Relaxed crystal structures

MgHg3S4 (P-43m), relaxed in r2SCAN+rVV10:
{"group": "P-43m", "cell": {"a": 5.83}, "sites": [["Mg", "1a", 0, 0, 0], ["Hg", "3c", 0, 0.5, 0.5], ["S", "4e", 0.2422, 0.2422, 0.2422]]}

MgHg3S4 (I-42m), relaxed in r2SCAN+rVV10:
{"group": "I-42m", "cell": {"a": 5.83, "c": 11.652}, "sites": [["Mg", "2a", 0, 0, 0], ["Hg", "2b", 0, 0, 0.5], ["Hg", "4d", 0, 0.5, 0.25], ["S", "8i", 0.2415, 0.2415, 0.121]]}
